Relaxed structures: amorphous Ta0.7La0.3O1.34N0.57 on 4H-SiC

The learned potential PET-MAD made the insulator by melting and quenching. DFT then relaxed each cell, the stacks only partly.

A periodic stack with two interfaces, and hydrogen caps where the channel is cut (C120H24La9N20O48Si120Ta21), relaxed in r2SCAN:
362
Lattice="9.2284 5.328 0 -9.2284 5.328 0 0 0 43.8595" pbc="T T T"
Si -4.611 2.686 0.016
Si 1.551 2.657 0.006
Si -3.076 5.313 0.013
Si -0.004 5.284 0.042
Si 6.151 5.306 0.02
Si 1.613 8.033 0.015
Si -1.518 2.675 0.075
C 0.014 1.77 0.642
C -4.628 4.449 0.63
C 1.542 4.427 0.638
C 4.606 4.454 0.612
C -6.137 7.106 0.602
C -3.062 7.109 0.608
C 0.05 7.092 0.569
C 3.102 7.107 0.643
C 6.16 7.097 0.627
C -1.522 9.751 0.556
C -1.539 4.441 0.672
C -7.678 4.456 0.651
Si 0.005 1.774 2.522
Si -7.686 4.443 2.521
Si -4.622 4.442 2.514
Si -1.537 4.441 2.537
Si 1.539 4.436 2.518
Si 4.612 4.443 2.507
Si -6.149 7.102 2.504
Si -3.074 7.106 2.496
Si 0.01 7.101 2.492
Si 3.082 7.104 2.518
Si 6.151 7.102 2.523
Si -1.535 9.761 2.487
C -1.538 0.888 3.142
C 1.538 0.888 3.142
C -6.152 3.552 3.142
C -3.076 3.552 3.142
C 0 3.552 3.142
C 3.076 3.552 3.142
C 6.152 3.552 3.142
C -4.614 6.216 3.142
C -1.538 6.216 3.142
C 1.538 6.216 3.142
C 4.614 6.216 3.142
C 0 8.88 3.142
Si -1.538 0.888 5.036
Si 1.538 0.888 5.036
Si -6.152 3.552 5.036
Si -3.076 3.552 5.036
Si 0 3.552 5.036
Si 3.076 3.552 5.036
Si 6.152 3.552 5.036
Si -4.614 6.216 5.036
Si -1.538 6.216 5.036
Si 1.538 6.216 5.036
Si 4.614 6.216 5.036
Si 0 8.88 5.036
C -3.076 1.776 5.666
C 0 1.776 5.666
C 3.076 1.776 5.666
C -7.69 4.44 5.666
C -4.614 4.44 5.666
C -1.538 4.44 5.666
C 1.538 4.44 5.666
C 4.614 4.44 5.666
C 7.69 4.44 5.666
C -3.076 7.104 5.666
C 0 7.104 5.666
C 3.076 7.104 5.666
Si -3.076 1.776 7.554
Si 0 1.776 7.554
Si 3.076 1.776 7.554
Si -7.69 4.44 7.554
Si -4.614 4.44 7.554
Si -1.538 4.44 7.554
Si 1.538 4.44 7.554
Si 4.614 4.44 7.554
Si 7.69 4.44 7.554
Si -3.076 7.104 7.554
Si 0 7.104 7.554
Si 3.076 7.104 7.554
C 0 0 8.178
C -4.614 2.664 8.178
C -1.538 2.664 8.178
C 1.538 2.664 8.178
C 4.614 2.664 8.178
C -6.152 5.328 8.178
C -3.076 5.328 8.178
C 0 5.328 8.178
C 3.076 5.328 8.178
C 6.152 5.328 8.178
C -1.538 7.992 8.178
C 1.538 7.992 8.178
Si 0 0 10.071
Si -4.614 2.664 10.071
Si -1.538 2.664 10.071
Si 1.538 2.664 10.071
Si 4.614 2.664 10.071
Si -6.152 5.328 10.071
Si -3.076 5.328 10.071
Si 0 5.328 10.071
Si 3.076 5.328 10.071
Si 6.152 5.328 10.071
Si -1.538 7.992 10.071
Si 1.538 7.992 10.071
C -3.076 1.776 10.702
C 0 1.776 10.702
C 3.076 1.776 10.702
C -7.69 4.44 10.702
C -4.614 4.44 10.702
C -1.538 4.44 10.702
C 1.538 4.44 10.702
C 4.614 4.44 10.702
C 7.69 4.44 10.702
C -3.076 7.104 10.702
C 0 7.104 10.702
C 3.076 7.104 10.702
H -3.076 1.776 11.772
H 0 1.776 11.772
H 3.076 1.776 11.772
H -7.69 4.44 11.772
H -4.614 4.44 11.772
H -1.538 4.44 11.772
H 1.538 4.44 11.772
H 4.614 4.44 11.772
H 7.69 4.44 11.772
H -3.076 7.104 11.772
H 0 7.104 11.772
H 3.076 7.104 11.772
H -3.076 1.776 15.632
H 0 1.776 15.632
H 3.076 1.776 15.632
H -7.69 4.44 15.632
H -4.614 4.44 15.632
H -1.538 4.44 15.632
H 1.538 4.44 15.632
H 4.614 4.44 15.632
H 7.69 4.44 15.632
H -3.076 7.104 15.632
H 0 7.104 15.632
H 3.076 7.104 15.632
C -3.076 1.776 16.702
C 0 1.776 16.702
C 3.076 1.776 16.702
C -7.69 4.44 16.702
C -4.614 4.44 16.702
C -1.538 4.44 16.702
C 1.538 4.44 16.702
C 4.614 4.44 16.702
C 7.69 4.44 16.702
C -3.076 7.104 16.702
C 0 7.104 16.702
C 3.076 7.104 16.702
Si 0 0 17.333
Si -4.614 2.664 17.333
Si -1.538 2.664 17.333
Si 1.538 2.664 17.333
Si 4.614 2.664 17.333
Si -6.152 5.328 17.333
Si -3.076 5.328 17.333
Si 0 5.328 17.333
Si 3.076 5.328 17.333
Si 6.152 5.328 17.333
Si -1.538 7.992 17.333
Si 1.538 7.992 17.333
C 0 0 19.227
C -4.614 2.664 19.227
C -1.538 2.664 19.227
C 1.538 2.664 19.227
C 4.614 2.664 19.227
C -6.152 5.328 19.227
C -3.076 5.328 19.227
C 0 5.328 19.227
C 3.076 5.328 19.227
C 6.152 5.328 19.227
C -1.538 7.992 19.227
C 1.538 7.992 19.227
Si -3.076 1.776 19.85
Si 0 1.776 19.85
Si 3.076 1.776 19.85
Si -7.69 4.44 19.85
Si -4.614 4.44 19.85
Si -1.538 4.44 19.85
Si 1.538 4.44 19.85
Si 4.614 4.44 19.85
Si 7.69 4.44 19.85
Si -3.076 7.104 19.85
Si 0 7.104 19.85
Si 3.076 7.104 19.85
C -3.076 1.776 21.738
C 0 1.776 21.738
C 3.076 1.776 21.738
C -7.69 4.44 21.738
C -4.614 4.44 21.738
C -1.538 4.44 21.738
C 1.538 4.44 21.738
C 4.614 4.44 21.738
C 7.69 4.44 21.738
C -3.076 7.104 21.738
C 0 7.104 21.738
C 3.076 7.104 21.738
Si -1.538 0.888 22.368
Si 1.538 0.888 22.368
Si -6.152 3.552 22.368
Si -3.076 3.552 22.368
Si 0 3.552 22.368
Si 3.076 3.552 22.368
Si 6.152 3.552 22.368
Si -4.614 6.216 22.368
Si -1.538 6.216 22.368
Si 1.538 6.216 22.368
Si 4.614 6.216 22.368
Si 0 8.88 22.368
C -1.538 0.888 24.262
C 1.538 0.888 24.262
C -6.152 3.552 24.262
C -3.076 3.552 24.262
C 0 3.552 24.262
C 3.076 3.552 24.262
C 6.152 3.552 24.262
C -4.614 6.216 24.262
C -1.538 6.216 24.262
C 1.538 6.216 24.262
C 4.614 6.216 24.262
C 0 8.88 24.262
Si -3.072 1.776 24.867
Si 0.001 1.778 24.874
Si 3.074 1.774 24.904
Si -7.687 4.443 24.922
Si -4.619 4.441 24.899
Si -1.541 4.441 24.875
Si 1.537 4.431 24.898
Si 4.606 4.434 24.882
Si -3.082 7.104 24.922
Si 0.002 7.107 24.901
Si 3.07 7.103 24.893
Si -1.541 9.764 24.866
C -3.069 1.772 26.746
C -0.017 1.778 26.741
C -1.551 4.448 26.749
C 7.664 4.429 26.739
C 3.066 1.771 26.79
C -4.629 4.432 26.786
C 1.526 4.412 26.796
C 4.587 4.429 26.775
C 0 7.112 26.8
C 3.06 7.096 26.765
C -7.699 4.456 26.854
C -3.094 7.106 26.877
Si -1.54 2.674 27.34
Si 6.118 5.331 27.289
Si -3.095 5.295 27.414
Si -0.001 5.323 27.354
Si 3.047 5.329 27.386
Si 9.181 5.345 27.355
Si -1.525 8.002 27.42
Si 4.609 7.964 27.377
Si 1.514 2.616 27.459
Si 4.559 2.667 27.462
Si -6.135 5.343 27.474
Si 1.552 7.991 27.474
O -1.446 2.778 29.003
O -0.046 5.306 29
O 3.039 5.266 29.026
O 6.038 5.262 28.985
O 8.856 5.444 28.981
O 4.701 7.871 28.964
O 4.356 2.746 29.131
O -3.02 5.167 29.067
O -5.963 5.454 29.119
O 1.611 7.957 29.086
O -1.465 8.209 29.08
N 1.425 2.348 29.159
Ta 7.347 4.466 30.109
Ta -1.484 4.747 30.224
Ta -0.14 1.865 30.314
Ta 3.006 1.808 30.429
Ta 4.19 4.691 30.509
La -4.948 3.719 30.738
La 1.4 6.669 30.903
O 5.925 4.007 31.21
O 7.987 5.809 31.239
O -0.93 6.136 31.275
O 1.306 1.105 31.387
N -0.559 3.4 31.358
N 3.065 3.496 31.397
O 3.861 6.287 31.364
O -2.818 4.452 31.791
N -5.497 5.964 31.906
N 2.105 8.837 32.033
Ta -7.149 5.173 32.774
O 0.754 4.936 32.94
Ta -1.278 4.401 33.111
O -8.763 5.495 33.929
La -4.033 6.404 33.879
O 3.552 4.936 33.988
O 6.713 6.134 34.046
N -1.413 6.197 33.955
O -3.386 8.672 34.012
Ta 1.896 4.131 34.151
O -3.072 4.166 34.295
N -0.737 2.92 34.374
O -6.005 4.768 34.426
N 2.131 2.275 34.604
Ta 5.358 4.972 34.607
Ta -2.689 2.463 35.07
Ta 0.536 1.5 35.208
Ta 2.977 8.373 35.239
N 4.54 7.192 35.266
N 1.191 7.741 35.284
Ta -0.413 6.559 35.48
O 1.229 4.997 35.686
O -4.615 7.214 36.285
O 5.673 4.676 36.447
O -1.172 5.055 36.529
O -8.305 5.624 36.696
N -1.525 7.719 36.702
N -2.258 2.098 36.868
O 3.057 8.811 37.065
O 0.501 2.844 37.34
Ta -3.372 8.209 37.254
Ta 1.414 4.578 37.749
La 0.588 8.887 37.703
N 3.204 4.641 37.855
O 0.641 6.352 37.935
La 4.546 6.752 37.876
La -5.793 5.759 38.011
Ta -1.487 5.873 38.21
O -3.333 6.277 38.274
Ta -1.115 2.506 38.441
O 5.549 3.436 39.009
N -1.329 4.213 39.256
O -2.82 1.687 39.501
O -1.099 7.249 39.488
O -4.694 4.336 39.588
N -7.525 4.438 39.764
O 1.25 4.422 39.801
N 3.144 7.134 39.819
N 0.008 1.745 39.894
O -6.292 6.99 39.879
La 3.512 4.029 40.472
Ta -5.88 3.43 40.703
La 0.791 6.768 40.805
La -3.179 6.87 40.844
Ta -7.734 5.996 40.876
Ta 0.058 3.368 41.109
Ta -3.024 1.803 41.385
N 1.453 2.63 42.114
N -4.52 2.711 42.133
N -1.525 2.666 42.185
O 4.626 2.779 42.214
O -0.058 5.071 42.233
O -6.247 5.334 42.169
O -9.015 5.376 42.222
O 2.906 5.376 42.222
O 6.113 5.422 42.189
O -1.42 7.791 42.162
O 1.839 8.163 42.246
O -3.073 5.237 42.274
Si 4.626 2.684 43.848
Si -9.198 5.328 43.847
Si -6.154 5.335 43.839
Si 3.052 5.345 43.833
Si -1.502 7.95 43.772

A periodic stack with two interfaces, and hydrogen caps where the channel is cut (C120H24La9N20O48Si120Ta21), relaxed in r2SCAN:
362
Lattice="9.2284 5.328 0 -9.2284 5.328 0 0 0 44.2761" pbc="T T T"
Si 1.515 2.665 0.007
Si -9.217 5.326 0.021
Si -6.179 5.325 0.044
Si -3.097 5.355 0.026
Si -1.522 2.678 0.086
C 7.678 4.439 0.548
C -3.076 1.785 0.618
C 3.06 1.789 0.624
C 1.511 4.435 0.622
C 4.61 4.444 0.589
C -4.621 4.451 0.638
C -1.546 4.463 0.621
C -3.079 7.117 0.648
C 0.023 7.11 0.595
C 3.086 7.099 0.619
C -0.004 1.772 0.657
C 1.526 9.76 0.658
Si 0.002 1.774 2.53
Si 3.072 1.78 2.51
Si -4.615 4.44 2.518
Si -1.54 4.447 2.518
Si 1.532 4.438 2.51
Si 4.617 4.441 2.49
Si 7.684 4.439 2.482
Si -3.078 7.107 2.517
Si 0.008 7.104 2.499
Si 3.079 7.103 2.503
Si 6.148 7.102 2.51
Si 1.536 9.764 2.524
C -1.538 0.888 3.142
C 1.538 0.888 3.142
C -6.152 3.552 3.142
C -3.076 3.552 3.142
C 0 3.552 3.142
C 3.076 3.552 3.142
C 6.152 3.552 3.142
C -4.614 6.216 3.142
C -1.538 6.216 3.142
C 1.538 6.216 3.142
C 4.614 6.216 3.142
C 0 8.88 3.142
Si -1.538 0.888 5.036
Si 1.538 0.888 5.036
Si -6.152 3.552 5.036
Si -3.076 3.552 5.036
Si 0 3.552 5.036
Si 3.076 3.552 5.036
Si 6.152 3.552 5.036
Si -4.614 6.216 5.036
Si -1.538 6.216 5.036
Si 1.538 6.216 5.036
Si 4.614 6.216 5.036
Si 0 8.88 5.036
C -3.076 1.776 5.666
C 0 1.776 5.666
C 3.076 1.776 5.666
C -7.69 4.44 5.666
C -4.614 4.44 5.666
C -1.538 4.44 5.666
C 1.538 4.44 5.666
C 4.614 4.44 5.666
C 7.69 4.44 5.666
C -3.076 7.104 5.666
C 0 7.104 5.666
C 3.076 7.104 5.666
Si -3.076 1.776 7.554
Si 0 1.776 7.554
Si 3.076 1.776 7.554
Si -7.69 4.44 7.554
Si -4.614 4.44 7.554
Si -1.538 4.44 7.554
Si 1.538 4.44 7.554
Si 4.614 4.44 7.554
Si 7.69 4.44 7.554
Si -3.076 7.104 7.554
Si 0 7.104 7.554
Si 3.076 7.104 7.554
C 0 0 8.178
C -4.614 2.664 8.178
C -1.538 2.664 8.178
C 1.538 2.664 8.178
C 4.614 2.664 8.178
C -6.152 5.328 8.178
C -3.076 5.328 8.178
C 0 5.328 8.178
C 3.076 5.328 8.178
C 6.152 5.328 8.178
C -1.538 7.992 8.178
C 1.538 7.992 8.178
Si 0 0 10.071
Si -4.614 2.664 10.071
Si -1.538 2.664 10.071
Si 1.538 2.664 10.071
Si 4.614 2.664 10.071
Si -6.152 5.328 10.071
Si -3.076 5.328 10.071
Si 0 5.328 10.071
Si 3.076 5.328 10.071
Si 6.152 5.328 10.071
Si -1.538 7.992 10.071
Si 1.538 7.992 10.071
C -3.076 1.776 10.702
C 0 1.776 10.702
C 3.076 1.776 10.702
C -7.69 4.44 10.702
C -4.614 4.44 10.702
C -1.538 4.44 10.702
C 1.538 4.44 10.702
C 4.614 4.44 10.702
C 7.69 4.44 10.702
C -3.076 7.104 10.702
C 0 7.104 10.702
C 3.076 7.104 10.702
H -3.076 1.776 11.772
H 0 1.776 11.772
H 3.076 1.776 11.772
H -7.69 4.44 11.772
H -4.614 4.44 11.772
H -1.538 4.44 11.772
H 1.538 4.44 11.772
H 4.614 4.44 11.772
H 7.69 4.44 11.772
H -3.076 7.104 11.772
H 0 7.104 11.772
H 3.076 7.104 11.772
H -3.076 1.776 15.632
H 0 1.776 15.632
H 3.076 1.776 15.632
H -7.69 4.44 15.632
H -4.614 4.44 15.632
H -1.538 4.44 15.632
H 1.538 4.44 15.632
H 4.614 4.44 15.632
H 7.69 4.44 15.632
H -3.076 7.104 15.632
H 0 7.104 15.632
H 3.076 7.104 15.632
C -3.076 1.776 16.702
C 0 1.776 16.702
C 3.076 1.776 16.702
C -7.69 4.44 16.702
C -4.614 4.44 16.702
C -1.538 4.44 16.702
C 1.538 4.44 16.702
C 4.614 4.44 16.702
C 7.69 4.44 16.702
C -3.076 7.104 16.702
C 0 7.104 16.702
C 3.076 7.104 16.702
Si 0 0 17.333
Si -4.614 2.664 17.333
Si -1.538 2.664 17.333
Si 1.538 2.664 17.333
Si 4.614 2.664 17.333
Si -6.152 5.328 17.333
Si -3.076 5.328 17.333
Si 0 5.328 17.333
Si 3.076 5.328 17.333
Si 6.152 5.328 17.333
Si -1.538 7.992 17.333
Si 1.538 7.992 17.333
C 0 0 19.227
C -4.614 2.664 19.227
C -1.538 2.664 19.227
C 1.538 2.664 19.227
C 4.614 2.664 19.227
C -6.152 5.328 19.227
C -3.076 5.328 19.227
C 0 5.328 19.227
C 3.076 5.328 19.227
C 6.152 5.328 19.227
C -1.538 7.992 19.227
C 1.538 7.992 19.227
Si -3.076 1.776 19.85
Si 0 1.776 19.85
Si 3.076 1.776 19.85
Si -7.69 4.44 19.85
Si -4.614 4.44 19.85
Si -1.538 4.44 19.85
Si 1.538 4.44 19.85
Si 4.614 4.44 19.85
Si 7.69 4.44 19.85
Si -3.076 7.104 19.85
Si 0 7.104 19.85
Si 3.076 7.104 19.85
C -3.076 1.776 21.738
C 0 1.776 21.738
C 3.076 1.776 21.738
C -7.69 4.44 21.738
C -4.614 4.44 21.738
C -1.538 4.44 21.738
C 1.538 4.44 21.738
C 4.614 4.44 21.738
C 7.69 4.44 21.738
C -3.076 7.104 21.738
C 0 7.104 21.738
C 3.076 7.104 21.738
Si -1.538 0.888 22.369
Si 1.538 0.888 22.369
Si -6.152 3.552 22.369
Si -3.076 3.552 22.369
Si 0 3.552 22.369
Si 3.076 3.552 22.369
Si 6.152 3.552 22.369
Si -4.614 6.216 22.369
Si -1.538 6.216 22.369
Si 1.538 6.216 22.369
Si 4.614 6.216 22.369
Si 0 8.88 22.369
C -1.538 0.888 24.262
C 1.538 0.888 24.262
C -6.152 3.552 24.262
C -3.076 3.552 24.262
C 0 3.552 24.262
C 3.076 3.552 24.262
C 6.152 3.552 24.262
C -4.614 6.216 24.262
C -1.538 6.216 24.262
C 1.538 6.216 24.262
C 4.614 6.216 24.262
C 0 8.88 24.262
Si -4.618 4.442 24.83
Si 0.011 1.774 24.92
Si -1.514 4.439 24.867
Si 1.539 4.432 24.921
Si 4.608 4.434 24.912
Si 7.685 4.439 24.926
Si -7.705 4.452 24.938
Si -6.158 7.097 24.903
Si -3.069 7.103 24.861
Si -0.002 7.11 24.898
Si 3.065 7.1 24.867
Si 6.16 7.091 24.864
C -4.602 4.421 26.715
C -1.484 4.426 26.737
C -3.065 7.074 26.718
C 0.017 1.77 26.811
C 1.54 4.427 26.811
C 4.587 4.425 26.829
C 7.656 4.434 26.815
C -6.141 7.072 26.787
C 0.003 7.12 26.769
C 3.058 7.103 26.802
C 6.161 7.072 26.799
C -7.713 4.466 26.873
Si 4.618 7.977 27.062
Si -3.018 5.282 27.248
Si -4.594 7.949 27.319
Si -1.506 2.668 27.364
Si 0.026 5.36 27.436
Si -1.55 7.978 27.418
Si 1.506 8.022 27.436
Si 1.569 2.65 27.497
Si -6.119 5.293 27.464
Si 3.042 5.317 27.487
Si 6.112 5.276 27.52
Si 9.144 5.347 27.559
O -2.981 5.155 28.868
O -1.591 2.65 28.997
O -4.435 7.823 28.993
O -1.654 7.916 29.018
O 1.714 2.593 29.113
O 1.51 7.968 29.08
N -5.818 5.207 29.157
N 5.989 5.356 29.25
N 0.103 5.533 29.151
N 2.917 5.486 29.195
N 8.892 5.49 29.262
Ta -4.308 6.126 29.925
Ta 1.494 6.325 30.132
Ta 7.291 6.348 30.185
La -7.638 6.08 30.576
La 4.069 4.04 30.772
La -1.308 4.287 30.76
La -1.417 8.403 31.128
O -2.875 2.407 31.291
N -2.92 5.919 31.316
O -5.42 6.888 31.383
O -0.177 2.251 31.621
O 0.836 5.29 31.746
O 7.534 5.352 31.846
O 0.985 7.999 31.781
O 3.334 6.057 31.997
O -3.531 8.474 32.248
Ta -3.874 6.659 32.894
N -8.276 5.383 32.967
O -4.579 4.655 33.099
Ta -0.55 1.296 33.183
O 2.535 3.522 33.197
Ta 2.137 5.326 33.27
La 5.055 7.602 33.269
Ta 1.098 8.875 33.472
O -2.229 6.613 33.908
O -2.134 1.643 34.238
O -0.545 8.595 34.33
O 0.901 6.315 34.407
N -5.098 6.73 34.454
N 2.699 8.548 34.491
N 0.25 2.454 34.575
O 3.389 5.88 34.698
Ta 2.291 2.142 34.815
Ta -5.372 4.823 34.969
Ta -1.001 6.902 35.328
N -3.659 3.745 35.383
O -7.218 5.669 35.561
O -0.94 4.974 35.774
Ta -1.14 3.049 35.873
Ta 2.319 6.728 36.122
N 2.725 3.188 36.192
O 0.62 7.57 36.601
O -2.103 7.243 36.741
O -5.297 4.922 37.01
N -2.425 2.061 37.121
Ta -3.883 3.357 37.219
O 3.535 7.677 37.197
O 1.895 5.338 37.256
N -0.058 3.009 37.516
La -7.631 4.59 37.795
O -2.883 4.74 38.025
La -4.169 6.782 38.044
Ta 2.195 3.277 38.078
O 8.675 5.385 38.14
O 2.313 1.426 38.23
La -0.375 5.539 38.326
Ta -1.134 1.681 38.662
O 3.987 3.546 38.676
N 1.494 4.286 39.8
O -2.781 1.649 39.855
O -0.511 7.173 39.998
O -7.572 4.522 40.329
O -3.224 6.818 40.349
O 3.316 7.139 40.264
N 0.044 1.877 40.356
O -4.912 4.588 40.371
N -1.268 4.581 40.396
O -6.201 7.068 40.658
La 3.889 4.732 40.785
Ta 0.266 3.748 41.136
Ta -1.514 6.372 41.276
Ta 3.106 8.605 41.312
Ta -7.861 6.109 41.35
Ta -4.765 6.178 41.505
Ta -2.958 1.901 41.725
N 6.074 5.537 42.449
N -4.549 2.758 42.521
O 1.369 2.623 42.62
N -6.194 5.312 42.606
O -0.091 5.302 42.593
O -3.154 5.48 42.645
O -1.503 7.764 42.642
O -4.627 7.882 42.629
O 1.778 8.069 42.626
O -1.499 2.7 42.687
O 2.927 5.225 42.659
O -9.055 5.413 42.667
Si 6.128 5.34 44.18
Si -4.62 2.684 44.267
Si 4.611 2.665 44.268
Si -0.002 5.339 44.264
Si 3.048 5.316 44.259
Si -1.535 7.968 44.258
Si 1.572 8.003 44.256
